Relaxed crystal structures

Pr3HoO6 (R-3), relaxed in r2SCAN:
{"group": "R-3", "cell": {"a": 10.035, "c": 11.656}, "sites": [["Pr", "18f", 0.0388, 0.2661, 0.2085], ["Ho", "3a", 0, 0, 0], ["Ho", "3b", 0, 0, 0.5], ["O", "18f", 0.0275, 0.1845, 0.8772], ["O", "18f", 0.0284, 0.2118, 0.4054]]}

Pr3HoO6 (Ia-3), relaxed in r2SCAN:
{"group": "Ia-3", "cell": {"a": 11.07}, "sites": [["Ho", "8b", 0.25, 0.25, 0.25], ["Pr", "24d", -0.0328, 0, 0.25], ["O", "48e", 0.3857, 0.155, 0.376]]}
